Relaxed point defects in Al2Se2Te (Cc)

Each is one defect in a periodic cell, named by the atoms that it adds and removes. Nearby atoms may have rearranged, and its site needn't be the most stable one. Unless it was free, the lattice is the bulk crystal's, which may come from another functional.

One Se vacancy (Al20Se19Te10, charge +2), loosely relaxed in r2SCAN+rVV10:
49
Lattice="-8.1837 0 -6.4727 -6.0022 10.4973 -0.0553 9.823 3.4991 -6.3069" pbc="T T T"
Te -2.306 10.806 -12.575
Al 1.877 4.134 -10.43
Al -4.268 7.685 -10.388
Al -6.493 11.224 -10.416
Al -0.208 7.533 -10.271
Te -4.118 10.294 -9.799
Se -0.265 3.11 -9.74
Se -2.316 6.462 -9.617
Se -0.274 9.925 -9.626
Se -2.234 13.391 -9.534
Te 1.867 6.425 -9.358
Al 5.792 4.185 -9.107
Al -0.173 2.89 -7.283
Al -6.145 6.328 -7.252
Al -11.511 9.817 -7.316
Al -8.018 2.816 -7.162
Al -0.202 9.846 -7.186
Al -2.195 6.39 -7.142
Al -8.717 9.861 -7.134
Al 3.678 9.948 -7.146
Al 3.694 2.85 -7.023
Al 5.853 6.594 -7.047
Te -6.085 10.8 -6.997
Se -8.191 7.408 -6.595
Se -7.729 0.44 -6.534
Te 5.999 4.01 -6.452
Se -4.2 7.594 -6.473
Se -2.27 10.977 -6.536
Se 1.701 11.178 -6.459
Se -10.061 3.986 -6.412
Se -2.153 4.014 -6.371
Te -5.955 4.001 -6.295
Se 1.757 4.076 -6.332
Se 3.759 7.571 -6.346
Te -0.129 7.507 -6.188
Al -8.135 7.577 -4.193
Te -8.081 10.185 -4.127
Al -2.148 11.021 -4.104
Al -4.167 7.607 -4.016
Al -2.028 4.148 -3.906
Al 1.941 4.06 -3.865
Se -6.187 6.447 -3.278
Se -0.195 9.88 -3.289
Se -0.082 2.896 -3.162
Se -4.118 3.091 -3.159
Se 1.921 6.482 -3.214
Se -4.139 9.915 -3.234
Te 4.066 2.887 -3.099
Te -2.124 6.527 -2.921

One Se vacancy (Al20Se19Te10, charge -2), loosely relaxed in r2SCAN+rVV10:
49
Lattice="-8.1837 0 -6.4727 -6.0022 10.4973 -0.0553 9.823 3.4991 -6.3069" pbc="T T T"
Al 1.929 4.018 -10.476
Al -4.233 7.613 -10.499
Al -6.349 10.959 -10.352
Al -0.237 7.476 -10.334
Se -0.141 2.883 -9.725
Se -0.206 9.848 -9.693
Se -2.304 6.409 -9.599
Se -2.163 13.39 -9.613
Te 1.805 6.319 -9.385
Te -4.235 9.896 -9.413
Te -4.301 2.712 -9.303
Al -11.622 9.936 -7.594
Al -0.216 2.901 -7.277
Al -6.277 6.589 -7.303
Al -0.114 9.92 -7.262
Al -8.09 2.975 -7.202
Al 3.845 2.989 -7.166
Al 5.898 6.376 -7.233
Al -2.217 6.553 -7.155
Al 3.886 10.044 -7.121
Al -9.12 10.241 -6.927
Se -7.703 0.64 -6.595
Se -2.122 11.109 -6.568
Se -10.154 4.049 -6.48
Se -2.159 4.186 -6.519
Se 3.932 7.644 -6.472
Se -8.25 7.738 -6.483
Se -4.244 7.688 -6.457
Se 1.781 3.995 -6.338
Te -6.128 4.281 -6.261
Te -12.116 7.709 -6.316
Se 1.822 11.065 -6.331
Te -6.659 11.153 -6.299
Te -0.121 7.617 -6.21
Te 5.774 4.161 -5.996
Al -3.791 0.339 -4.299
Al -2.076 4.067 -4.066
Al -8.015 7.604 -4.081
Al -2.053 10.972 -4.14
Al -4.109 7.498 -4.016
Al 1.931 3.979 -3.875
Se -4.142 9.868 -3.502
Se -3.971 2.756 -3.358
Se -6.09 6.312 -3.251
Se 1.952 6.398 -3.296
Se -0.113 2.887 -3.186
Se -0.17 9.909 -3.143
Te -2.053 6.373 -3.024
Te -8.035 9.759 -2.774

One Se vacancy (Al20Se19Te10, charge -1, atomic moments summing to 0.4 μB), relaxed in r2SCAN+rVV10:
49
Lattice="-8.1837 0 -6.4727 -6.0022 10.4973 -0.0553 9.823 3.4991 -6.3069" pbc="T T T"
Al 1.888 4.032 -10.47
Al -4.234 7.607 -10.494
Al -6.329 10.985 -10.366
Al -0.242 7.469 -10.337
Se -0.176 2.885 -9.709
Se -0.219 9.847 -9.701
Se -2.307 6.406 -9.601
Se -2.197 13.38 -9.629
Te 1.796 6.318 -9.371
Te -4.259 9.893 -9.393
Te -4.269 2.72 -9.29
Al -11.615 9.938 -7.458
Al -0.238 2.917 -7.266
Al -6.217 6.549 -7.311
Al -0.109 9.915 -7.269
Al -8.085 2.974 -7.2
Al 3.85 2.983 -7.159
Al 5.891 6.389 -7.228
Al -2.205 6.575 -7.155
Al -8.942 10.118 -7.177
Al 3.883 10.053 -7.107
Se -7.723 0.617 -6.592
Se -2.125 11.101 -6.568
Se -10.151 4.042 -6.482
Se -2.172 4.208 -6.519
Se -8.223 7.675 -6.536
Se 3.927 7.655 -6.466
Se -4.23 7.705 -6.441
Se 1.779 3.977 -6.334
Te -12.076 7.667 -6.299
Se 1.817 11.099 -6.346
Te -6.112 4.254 -6.245
Te -0.103 7.622 -6.203
Te -6.731 11.182 -6.218
Te 5.801 4.153 -6.031
Al -3.907 0.442 -4.206
Al -2.056 4.076 -4.078
Al -8.039 7.57 -4.123
Al -2.073 10.999 -4.14
Al -4.098 7.511 -3.997
Al 1.943 3.965 -3.872
Se -4.013 2.831 -3.368
Se -4.097 9.874 -3.398
Se 1.958 6.382 -3.295
Se -0.105 2.882 -3.179
Se -6.1 6.35 -3.242
Se -0.167 9.868 -3.194
Te -2.049 6.369 -3.02
Te -8.081 9.773 -2.884

One Te vacancy (Al20Se20Te9, charge -2), relaxed in r2SCAN+rVV10:
49
Lattice="-8.1837 0 -6.4727 -6.0022 10.4973 -0.0553 9.823 3.4991 -6.3069" pbc="T T T"
Al -6.379 11.083 -10.467
Al 1.721 4.055 -10.444
Al -4.3 7.633 -10.405
Al -0.3 7.529 -10.296
Se -0.229 2.888 -9.658
Se -0.292 9.92 -9.656
Se -2.35 6.433 -9.576
Se -2.273 13.444 -9.616
Te 1.789 6.391 -9.429
Te -4.326 9.966 -9.412
Al -12.023 9.989 -7.366
Al -8.156 2.978 -7.2
Al -6.227 6.327 -7.218
Al 5.865 6.409 -7.173
Al -0.19 9.913 -7.22
Al -0.379 2.335 -7.059
Al 3.776 3.018 -7.091
Al -2.277 6.504 -7.08
Al 3.822 10.01 -7.116
Al -7.393 10.082 -6.833
Se -8.112 0.586 -6.599
Se -10.201 4.09 -6.455
Se -2.198 4.16 -6.469
Se -8.282 7.263 -6.527
Se -10.066 11.081 -6.528
Se -2.193 11.112 -6.536
Se 1.778 11.141 -6.463
Se 1.693 3.939 -6.378
Se 3.876 7.631 -6.395
Se -4.328 7.699 -6.426
Te -5.988 3.968 -6.336
Te -12.156 7.668 -6.303
Te 5.943 4.064 -6.246
Te -0.13 7.593 -6.236
Al -8.093 7.509 -4.19
Al -4.095 0.565 -4.086
Al -2.11 4.179 -4.083
Al -1.983 11.085 -4.094
Al 1.92 4.027 -3.977
Al -4.14 7.594 -3.989
Te -7.877 9.971 -3.438
Se -4.063 9.975 -3.352
Se -4.07 2.932 -3.295
Se -6.124 6.384 -3.25
Se -0.152 2.977 -3.196
Se 1.906 6.398 -3.237
Se -0.11 9.963 -3.179
Te 3.998 2.918 -3.054
Te -2.083 6.476 -3.026

One Te vacancy (Al20Se20Te9, charge -1, atomic moments summing to 0.5 μB), relaxed in r2SCAN+rVV10:
49
Lattice="-8.1837 0 -6.4727 -6.0022 10.4973 -0.0553 9.823 3.4991 -6.3069" pbc="T T T"
Al -6.365 11.035 -10.455
Al 1.716 4.035 -10.413
Al -4.275 7.621 -10.405
Al -0.261 7.525 -10.317
Se -0.231 9.929 -9.687
Se -0.258 2.847 -9.637
Se -2.308 6.421 -9.593
Se -2.283 13.397 -9.612
Te 1.787 6.358 -9.383
Te -4.333 9.938 -9.357
Al -12.077 9.954 -7.374
Al -6.193 6.377 -7.28
Al -8.181 2.954 -7.207
Al 5.852 6.424 -7.168
Al -0.149 9.896 -7.243
Al -0.42 2.349 -7.123
Al 3.773 2.963 -7.09
Al -2.183 6.456 -7.115
Al 3.833 10.012 -7.112
Al -7.719 10.329 -6.885
Se -8.141 0.567 -6.573
Se -8.124 7.594 -6.585
Se -10.195 4.106 -6.467
Se -2.185 4.101 -6.464
Se -2.151 11.071 -6.515
Se -10.166 11.164 -6.509
Se 1.638 3.802 -6.38
Se -4.223 7.603 -6.431
Se 3.871 7.636 -6.391
Se 1.792 11.144 -6.446
Te -6.081 4.048 -6.302
Te 5.916 4.067 -6.259
Te -12.127 7.645 -6.301
Te -0.097 7.597 -6.205
Al -8.047 7.579 -4.201
Al -2.101 4.141 -4.064
Al -1.992 11.077 -4.066
Al -4.14 0.599 -4.036
Al 1.897 3.981 -3.97
Al -4.088 7.551 -3.987
Te -7.859 10.068 -3.521
Se -4.06 9.939 -3.358
Se -4.108 2.963 -3.293
Se -6.115 6.411 -3.255
Se 1.926 6.372 -3.277
Se -0.159 2.914 -3.198
Se -0.114 9.948 -3.112
Te 3.984 2.915 -3.028
Te -2.041 6.431 -3.005

One Al vacancy (Al19Se20Te10, charge -3), relaxed in r2SCAN+rVV10:
49
Lattice="-8.1837 0 -6.4727 -6.0022 10.4973 -0.0553 9.823 3.4991 -6.3069" pbc="T T T"
Al -4.229 7.593 -10.49
Al -0.142 7.519 -10.293
Al -6.325 11.106 -10.297
Se -0.249 2.891 -9.708
Se -0.299 9.964 -9.697
Se -2.284 6.439 -9.615
Se -2.357 13.469 -9.582
Te 1.761 6.271 -9.5
Te -4.244 9.887 -9.454
Te -4.25 2.849 -9.399
Al -0.132 2.884 -7.381
Al -6.129 6.395 -7.327
Al -0.135 9.929 -7.265
Al -12.269 10.013 -7.341
Al 3.892 3.022 -7.208
Al 5.907 6.424 -7.185
Al -2.162 6.475 -7.182
Al -8.209 9.989 -7.188
Al -8.184 2.895 -7.11
Al 3.816 9.984 -7.081
Se -8.165 0.62 -6.555
Se -8.121 7.593 -6.556
Se -2.11 4.105 -6.51
Se -10.195 4.155 -6.493
Se 3.865 7.588 -6.463
Se -2.101 11.131 -6.495
Se 1.813 4.062 -6.387
Te -12.124 7.646 -6.37
Se -4.195 7.604 -6.435
Se -10.22 11.067 -6.43
Te -6.104 4.132 -6.254
Se 1.794 11.089 -6.337
Te -0.109 7.62 -6.226
Te -6.146 11.128 -6.246
Te 5.897 4.14 -6.094
Al -2.053 4.06 -4.074
Al -8.082 7.584 -4.093
Al -2.042 11.059 -4.063
Al 1.905 3.972 -3.967
Al -4.118 7.519 -3.974
Al -4.156 0.408 -3.888
Se -4.05 9.891 -3.352
Se -4.027 2.861 -3.317
Se 1.952 6.374 -3.299
Se -0.114 2.938 -3.159
Se -6.136 6.365 -3.243
Se -0.138 9.828 -3.167
Te -2.055 6.376 -3.054
Te -7.983 9.888 -3.082

One Al vacancy (Al19Se20Te10, charge -2, atomic moments summing to 0.6 μB), relaxed in r2SCAN+rVV10:
49
Lattice="-8.1837 0 -6.4727 -6.0022 10.4973 -0.0553 9.823 3.4991 -6.3069" pbc="T T T"
Al -4.261 7.6 -10.467
Al -0.27 7.611 -10.342
Al -6.322 11.113 -10.297
Se -0.262 2.894 -9.687
Se -0.323 10.025 -9.707
Se -2.316 6.427 -9.626
Se -2.385 13.567 -9.588
Te -4.229 9.908 -9.471
Te -4.246 2.862 -9.396
Te 1.667 6.411 -9.331
Al -0.143 2.826 -7.362
Al -6.134 6.375 -7.279
Al -0.114 9.935 -7.273
Al -12.274 10.034 -7.306
Al -8.181 2.887 -7.204
Al 3.91 2.985 -7.218
Al -2.183 6.42 -7.174
Al 5.904 6.387 -7.159
Al -8.214 9.952 -7.215
Al 3.835 9.985 -7.07
Se -8.151 0.671 -6.454
Se -10.183 4.146 -6.51
Se -2.129 4.06 -6.51
Te 0.059 7.488 -6.483
Se -8.135 7.566 -6.549
Se -2.099 11.075 -6.482
Se 1.819 3.992 -6.38
Te -12.076 7.634 -6.422
Se -4.181 7.598 -6.429
Se 3.891 7.59 -6.438
Se -10.202 11.065 -6.435
Te -6.146 11.063 -6.253
Se 1.806 11.081 -6.337
Te -6.154 4.09 -6.193
Te 5.905 4.1 -6.082
Al -2.066 4.09 -4.076
Al -8.067 7.607 -4.092
Al 1.908 3.969 -3.962
Al -2.047 11.065 -4.04
Al -4.143 0.429 -3.893
Al -4.115 7.561 -3.946
Se -4.025 2.892 -3.287
Se 1.942 6.36 -3.257
Se -4.078 9.934 -3.323
Se -0.13 2.919 -3.204
Se -6.12 6.381 -3.235
Te -1.954 6.468 -3.191
Se -0.131 9.811 -3.206
Te -7.996 9.895 -3.044

One interstitial Se atom (Al20Se21Te10, charge -2), relaxed in r2SCAN+rVV10:
51
Lattice="-8.1837 0 -6.4727 -6.0022 10.4973 -0.0553 9.823 3.4991 -6.3069" pbc="T T T"
Al -4.324 7.069 -10.631
Al 1.807 4.067 -10.45
Al -6.22 10.919 -10.368
Al -0.214 7.64 -10.344
Se -0.279 2.866 -9.868
Te -4.18 9.571 -9.678
Se -0.255 10.015 -9.692
Se -2.141 6.497 -9.546
Te 1.741 6.368 -9.359
Se -2.329 13.486 -9.373
Te -4.943 2.22 -8.785
Al -11.999 10.328 -7.562
Al -0.284 2.92 -7.425
Al -8.277 3.044 -7.262
Al -6.21 6.414 -7.332
Al 5.892 6.579 -7.318
Al -0.175 10.025 -7.24
Al -2.168 6.497 -7.149
Al -8.163 9.974 -7.078
Al 3.892 10.052 -7.074
Te 6.349 4.08 -6.994
Al 3.799 3.377 -6.772
Se -8.099 0.695 -6.581
Se -2.283 4.1 -6.616
Se -8.203 7.555 -6.584
Se 3.866 7.61 -6.566
Se -10.227 4.268 -6.486
Se -4.244 7.583 -6.489
Te -5.955 11.102 -6.524
Se 1.494 4.129 -6.396
Te -12.164 7.93 -6.381
Se 1.81 11.107 -6.377
Se -2.051 11.367 -6.422
Te -6.273 4.182 -6.166
Te -0.177 7.732 -6.163
Se -10.086 10.946 -6.075
Se 4.151 4.465 -4.591
Al -2.121 4.077 -4.162
Al -7.997 7.512 -4.156
Al -4.163 7.358 -4.05
Al -2.089 10.922 -4.055
Al 1.905 3.971 -3.911
Al -3.923 0.475 -3.457
Se -4.078 9.684 -3.493
Se -4.122 2.979 -3.432
Te -7.589 9.831 -3.373
Se -0.242 2.878 -3.241
Se -6.14 6.237 -3.224
Se 1.685 6.38 -3.224
Te -2.074 6.346 -3.065
Se -0.109 9.889 -3.103

One interstitial Se atom (Al20Se21Te10, charge -3, atomic moments summing to 0.4 μB), loosely relaxed in r2SCAN+rVV10:
51
Lattice="-8.1837 0 -6.4727 -6.0022 10.4973 -0.0553 9.823 3.4991 -6.3069" pbc="T T T"
Al -4.328 7.041 -10.615
Al 1.825 4.051 -10.463
Al -6.221 10.927 -10.369
Al -0.161 7.663 -10.315
Se -0.29 2.873 -9.88
Te -4.194 9.565 -9.666
Se -0.233 10.034 -9.657
Se -2.109 6.544 -9.538
Te 1.797 6.354 -9.384
Se -2.357 13.459 -9.38
Te -4.939 2.19 -8.799
Al -12.011 10.318 -7.55
Al -0.27 2.941 -7.434
Al -6.218 6.421 -7.355
Al 5.948 6.602 -7.36
Al -8.318 3.034 -7.276
Al -2.154 6.486 -7.151
Al -0.179 10.003 -7.211
Al -8.167 9.98 -7.079
Al 3.883 10.032 -7.075
Te 6.358 4.127 -6.995
Al 3.788 3.398 -6.753
Se -8.118 0.69 -6.592
Se -2.298 4.09 -6.641
Se -8.2 7.567 -6.572
Se 3.911 7.609 -6.566
Se -10.216 4.283 -6.457
Se -4.237 7.567 -6.492
Te -5.962 11.119 -6.534
Se 1.467 4.171 -6.395
Te -12.173 7.908 -6.379
Se 1.81 11.103 -6.371
Se -2.048 11.331 -6.405
Te -6.291 4.187 -6.199
Te -0.121 7.686 -6.189
Se -10.098 10.925 -6.063
Se 4.162 4.519 -4.541
Al -2.129 4.05 -4.178
Al -4.174 7.34 -4.053
Al -7.996 7.546 -4.141
Al -2.095 10.883 -4.057
Al 1.904 4 -3.912
Se -4.15 2.978 -3.482
Se -4.087 9.658 -3.479
Al -3.953 0.472 -3.425
Te -7.585 9.863 -3.363
Se -0.239 2.879 -3.243
Se -6.154 6.235 -3.227
Se 1.627 6.413 -3.233
Te -2.087 6.326 -3.074
Se -0.101 9.878 -3.096

One interstitial Te atom (Al20Se20Te11, charge -2), relaxed in r2SCAN+rVV10:
51
Lattice="-8.1837 0 -6.4727 -6.0022 10.4973 -0.0553 9.823 3.4991 -6.3069" pbc="T T T"
Te -2.474 11.203 -12.507
Al -4.439 7.4 -10.602
Al -6.457 11.018 -10.473
Al 1.73 3.867 -10.321
Al -0.384 7.477 -10.33
Te -0.974 3.062 -9.978
Se 4.164 3.385 -9.848
Se -0.328 9.887 -9.72
Se -2.438 6.369 -9.626
Te -4.493 9.651 -9.517
Te 1.659 6.299 -9.447
Se -4.207 12.647 -8.666
Al -0.103 2.999 -7.404
Al 3.607 3.106 -7.421
Al -8.195 9.983 -7.359
Al -6.204 6.436 -7.264
Al 5.802 6.446 -7.314
Al -0.256 9.931 -7.27
Al -12.227 9.981 -7.34
Al -2.284 6.518 -7.167
Al -8.266 2.996 -7.148
Al 3.76 9.987 -7.119
Se -10.174 11.141 -6.693
Se -8.197 7.634 -6.554
Se 3.781 7.59 -6.56
Se -8.208 0.63 -6.528
Se -10.306 4.132 -6.477
Se -2.19 4.199 -6.487
Se 1.722 11.07 -6.455
Se -2.13 11.169 -6.455
Se -4.283 7.686 -6.414
Te 5.669 4.171 -6.302
Te -0.179 7.613 -6.285
Te -6.213 4.151 -6.195
Se 1.683 4.326 -6.222
Te -6.481 11.321 -6.078
Al -3.63 0.757 -4.261
Al -2.049 4.303 -4.077
Al -8.124 7.588 -4.107
Al -2.118 11.072 -4.061
Al -4.188 7.579 -3.966
Al 1.754 3.987 -3.898
Se -3.982 3.061 -3.44
Se -6.169 6.358 -3.263
Se -0.225 9.743 -3.286
Se -4.167 9.939 -3.316
Se 1.775 6.319 -3.203
Se -0.271 2.94 -3.128
Te -2.112 6.557 -2.951
Te -7.966 9.829 -2.991
Te 3.742 2.854 -2.89

One interstitial Te atom (Al20Se20Te11, charge -1, atomic moments summing to 0.6 μB), loosely relaxed in r2SCAN+rVV10:
51
Lattice="-8.1837 0 -6.4727 -6.0022 10.4973 -0.0553 9.823 3.4991 -6.3069" pbc="T T T"
Te -2.484 11.163 -12.511
Al -4.414 7.481 -10.552
Al -6.535 10.963 -10.468
Al 2.205 4.157 -10.418
Al -0.365 7.51 -10.33
Te -1.22 2.958 -9.863
Se -1.66 13.703 -9.886
Se -0.338 9.922 -9.741
Se -2.426 6.415 -9.611
Te -4.385 2.827 -9.357
Te 1.728 6.434 -9.394
Te -4.536 9.717 -9.431
Se -4.403 12.912 -8.954
Al -0.227 3.011 -7.36
Al 3.509 3.04 -7.442
Al -8.2 9.953 -7.384
Al -6.209 6.437 -7.26
Al 5.788 6.41 -7.265
Al -12.21 9.937 -7.333
Al -0.289 9.952 -7.297
Al -8.262 3.009 -7.16
Al -2.295 6.544 -7.148
Al 3.73 9.978 -7.124
Se -10.168 11.119 -6.669
Se -8.19 0.634 -6.486
Se -10.305 4.111 -6.47
Se -8.205 7.61 -6.543
Se 3.783 7.592 -6.51
Se -2.251 11.147 -6.54
Se -2.236 4.224 -6.44
Se -4.298 7.694 -6.401
Se 1.689 11.08 -6.448
Te -6.155 4.11 -6.261
Te 5.596 4.103 -6.324
Te -0.181 7.632 -6.295
Se 1.649 4.254 -6.232
Te -6.42 11.273 -6.13
Al -3.501 0.744 -4.246
Al -8.098 7.581 -4.095
Al -2.141 11.033 -4.113
Al -2.062 4.285 -4.032
Al -4.194 7.571 -3.952
Al 1.784 4.041 -3.895
Se -3.983 3.009 -3.401
Se -6.161 6.32 -3.267
Se -0.286 9.663 -3.313
Se -4.176 9.948 -3.31
Se 1.789 6.367 -3.212
Se -0.226 2.937 -3.136
Te -7.869 9.814 -2.965
Te -2.12 6.54 -2.939

One interstitial Al atom (Al21Se20Te10, charge +3), loosely relaxed in r2SCAN+rVV10:
51
Lattice="-8.1837 0 -6.4727 -6.0022 10.4973 -0.0553 9.823 3.4991 -6.3069" pbc="T T T"
Al -4.31 7.653 -10.585
Al 1.763 4.173 -10.515
Al -6.354 10.941 -10.5
Al -2.321 4.247 -10.411
Al -0.298 7.598 -10.432
Se -0.359 9.971 -9.752
Se -0.306 2.949 -9.672
Se -2.368 13.363 -9.687
Se -2.354 6.515 -9.604
Te 1.763 6.455 -9.501
Te -4.239 9.96 -9.536
Te -4.306 2.923 -9.396
Al -12.167 9.908 -7.372
Al -6.08 6.459 -7.289
Al -0.157 9.945 -7.313
Al 3.716 2.923 -7.188
Al -8.146 3.003 -7.215
Al 5.856 6.523 -7.223
Al -8.191 9.991 -7.216
Al 3.793 10.008 -7.152
Al -0.166 2.98 -7.138
Se -8.187 0.597 -6.615
Se -10.188 4.172 -6.582
Se -8.139 7.595 -6.623
Se -10.234 11.147 -6.553
Te 6.035 4 -6.488
Te -12.055 7.545 -6.475
Se 3.809 7.58 -6.528
Se -2.187 11.082 -6.537
Se -2.183 4.113 -6.436
Se 1.828 4.215 -6.407
Te 0.13 7.618 -6.403
Se -4.163 7.731 -6.406
Te -6.065 11.116 -6.367
Se 1.778 11.188 -6.449
Te -6.07 4.133 -6.288
Al -2.091 6.526 -5.956
Al -8.157 7.607 -4.182
Al -4.16 0.523 -4.066
Al -2.074 11.042 -4.118
Al -2.137 3.963 -4.014
Al 1.809 4.186 -3.955
Al -4.307 7.665 -3.974
Se -4.18 2.903 -3.33
Se -6.224 6.401 -3.289
Se 1.885 6.505 -3.273
Se -4.146 10.038 -3.333
Se -0.104 2.903 -3.21
Te -2.092 6.467 -3.25
Se -0.176 9.872 -3.225
Te -8.053 9.957 -3.219

Se in place of one Al atom (Al19Se21Te10, charge +1), loosely relaxed in r2SCAN+rVV10:
50
Lattice="-8.1837 0 -6.4727 -6.0022 10.4973 -0.0553 9.823 3.4991 -6.3069" pbc="T T T"
Al 1.738 3.955 -10.41
Al -4.191 7.642 -10.41
Al -6.262 11.053 -10.432
Al -0.112 7.479 -10.165
Se -0.314 2.907 -9.621
Se -2.239 6.42 -9.581
Se -0.23 9.902 -9.609
Se -2.559 12.841 -9.573
Te 2.089 6.318 -9.526
Te -4.263 9.931 -9.346
Al -8.252 9.948 -7.395
Se -10.225 11.299 -7.287
Al -6.155 6.423 -7.247
Al -0.145 9.893 -7.159
Al 3.659 2.766 -7.079
Al -8.124 2.918 -7.141
Al -0.245 2.883 -7.139
Al -2.163 6.454 -7.106
Al 5.938 6.522 -7.104
Al 3.881 9.96 -7.09
Se -8.142 0.501 -6.575
Te -5.899 3.994 -6.48
Se -8.162 7.624 -6.451
Se -2.176 4.12 -6.363
Se 1.745 4.066 -6.366
Te 0.063 7.48 -6.415
Te -12.041 7.59 -6.364
Se -4.185 7.622 -6.444
Se 3.884 7.59 -6.356
Se 1.847 11.117 -6.406
Se -10.092 4.074 -6.334
Se -2.158 10.974 -6.318
Te 5.816 3.945 -6.198
Te -6.296 11.048 -6.188
Se -4.552 0.152 -4.181
Al -4.083 7.585 -4.004
Al -8.118 7.698 -4.002
Al 1.879 4.146 -3.892
Al -2.016 4.26 -3.883
Al -2.052 11.087 -3.778
Te 4.243 3.197 -3.351
Se -0.034 9.785 -3.365
Se -4.225 9.968 -3.43
Se -6.142 6.496 -3.245
Se 1.926 6.505 -3.229
Se -0.073 2.949 -3.141
Se -3.978 3.238 -3.111
Te -1.89 6.677 -3.111
Te -8.461 10.133 -2.933
Al -3.943 9.875 -1.023

Te in place of one Al atom (Al19Se20Te11, charge +1), loosely relaxed in r2SCAN+rVV10:
50
Lattice="-8.1837 0 -6.4727 -6.0022 10.4973 -0.0553 9.823 3.4991 -6.3069" pbc="T T T"
Te 1.758 3.496 -10.686
Al -4.31 7.68 -10.472
Al -0.342 7.51 -10.341
Al -6.394 10.975 -10.334
Se -0.229 9.891 -9.709
Se -0.655 2.813 -9.573
Se -2.416 6.445 -9.628
Te -4.223 10.001 -9.472
Te -4.241 2.856 -9.376
Se -1.916 13.217 -9.432
Te 1.369 6.105 -8.979
Al -12.138 10.026 -7.466
Al -8.187 3.149 -7.307
Al -6.135 6.422 -7.272
Al -0.063 9.936 -7.286
Al -0.171 2.881 -7.178
Al -2.226 6.459 -7.188
Al -8.223 9.953 -7.21
Al 5.871 6.442 -7.149
Al 3.861 10.052 -7.071
Al 4 2.912 -6.986
Se -8.159 7.572 -6.561
Se -2.171 4.11 -6.485
Se -10.211 4.206 -6.476
Te 0.111 7.438 -6.521
Se -2.081 11.003 -6.47
Se -10.195 11.166 -6.466
Te -12.078 7.744 -6.352
Se -4.188 7.665 -6.442
Se 3.874 7.664 -6.447
Se 1.894 3.959 -6.347
Te -6.144 11.056 -6.257
Se 1.808 11.137 -6.331
Te -6.175 4.138 -6.14
Te 5.99 4.162 -6.059
Al -2.09 4.181 -4.063
Al -8.038 7.569 -4.133
Al -3.973 0.582 -3.959
Al -4.124 7.565 -3.983
Al -2.048 11.057 -4.038
Al 1.95 4.049 -3.917
Se -4.104 9.952 -3.409
Se -4.063 2.951 -3.284
Se -0.128 2.993 -3.26
Se -6.105 6.381 -3.22
Se 1.913 6.425 -3.246
Se -0.181 9.745 -3.204
Te -1.975 6.53 -3.143
Te -7.961 9.866 -3.086
Se -0.022 0.75 -0.505

Al in place of one Se atom (Al21Se19Te10, charge +1), loosely relaxed in r2SCAN+rVV10:
50
Lattice="-8.1837 0 -6.4727 -6.0022 10.4973 -0.0553 9.823 3.4991 -6.3069" pbc="T T T"
Al 1.764 4.088 -10.461
Al -6.43 11.165 -10.506
Al -4.241 7.639 -10.33
Al -0.198 7.578 -10.269
Se -0.249 9.977 -9.664
Se -2.195 13.529 -9.671
Se -0.27 2.976 -9.61
Se -2.266 6.459 -9.573
Te -4.246 10.172 -9.475
Te 1.81 6.353 -9.325
Te -4.124 2.61 -9.24
Al -8.411 9.978 -7.345
Al -0.073 2.789 -7.174
Al 3.868 2.982 -7.175
Al -6.176 6.265 -7.228
Al -0.141 9.877 -7.238
Al -8.251 2.855 -7.107
Al -2.098 6.372 -7.125
Al 3.796 9.988 -7.113
Al 5.869 6.457 -7.015
Al -4.413 1.13 -6.825
Te -5.909 10.695 -6.744
Se -8.156 7.49 -6.58
Se -4.175 7.429 -6.457
Se -2.13 11.081 -6.539
Se 1.772 11.183 -6.474
Se -2.053 3.988 -6.353
Se -10.172 4.168 -6.405
Se 3.841 7.643 -6.289
Te -12.198 7.655 -6.254
Te -6.095 3.919 -6.214
Se 1.845 3.972 -6.247
Te -0.046 7.549 -6.222
Te 5.862 4.085 -6.087
Al -4.159 0.961 -4.255
Al -8.091 7.693 -4.172
Al -2.081 10.855 -4.115
Al -4.147 7.482 -4.003
Al -2.008 4.184 -3.888
Al 2.004 3.923 -3.776
Te -7.963 10.191 -3.558
Se -4.201 9.845 -3.48
Se -0.059 9.736 -3.38
Se -6.198 6.416 -3.256
Se 1.989 6.327 -3.198
Se -0.082 2.895 -3.115
Se -4.055 3.148 -3.114
Te -2.024 6.545 -2.979
Al -4.092 10.029 -0.979
Se -0.258 0.494 -0.091

Al in place of one Se atom (Al21Se19Te10, charge +3), relaxed in r2SCAN+rVV10:
50
Lattice="-8.1837 0 -6.4727 -6.0022 10.4973 -0.0553 9.823 3.4991 -6.3069" pbc="T T T"
Al 1.958 3.753 -10.963
Al -4.249 7.63 -10.408
Al -0.309 7.668 -10.416
Al -6.244 11.086 -10.3
Te 2.045 6.435 -10.224
Se -0.103 2.992 -9.733
Se -2.255 6.452 -9.621
Se -0.259 10.024 -9.608
Se -2.148 13.363 -9.571
Te -4.157 9.948 -9.427
Te -4.395 3.082 -9.247
Al -0.073 2.921 -7.265
Al -6.135 6.283 -7.176
Al -8.082 9.904 -7.192
Al 3.853 2.882 -7.095
Al -2.14 6.479 -7.15
Al 5.811 6.583 -7.141
Al -0.119 9.919 -7.15
Al -12.234 9.811 -6.978
Al 3.837 9.913 -7.012
Al 8.398 3.896 -6.944
Se -2.121 4.088 -6.581
Se -10.337 4.424 -6.57
Te 0.145 7.459 -6.557
Te -6.243 3.536 -6.529
Se 1.897 4.163 -6.449
Se -8.094 7.513 -6.401
Se 3.728 7.536 -6.395
Se -10.125 10.98 -6.364
Te -11.986 7.397 -6.345
Se -4.209 7.489 -6.339
Te -6.007 11.082 -6.301
Se -2.105 11.085 -6.274
Se 1.854 11.168 -6.313
Te 5.872 4.204 -6.016
Al -2.084 4.222 -4.15
Al 1.799 4.18 -3.999
Al -7.993 7.529 -3.96
Al -4.028 0.612 -3.876
Al -4.074 7.593 -3.844
Al -2.141 11.134 -3.791
Se -0.185 2.983 -3.381
Se -4.043 2.982 -3.275
Se -6.062 6.324 -3.185
Te -1.881 6.55 -3.172
Se -0.12 9.938 -3.162
Te -7.786 10.015 -3.194
Se 1.902 6.475 -3.14
Se -4.134 9.962 -3.028
Al -0.495 2.826 -0.948
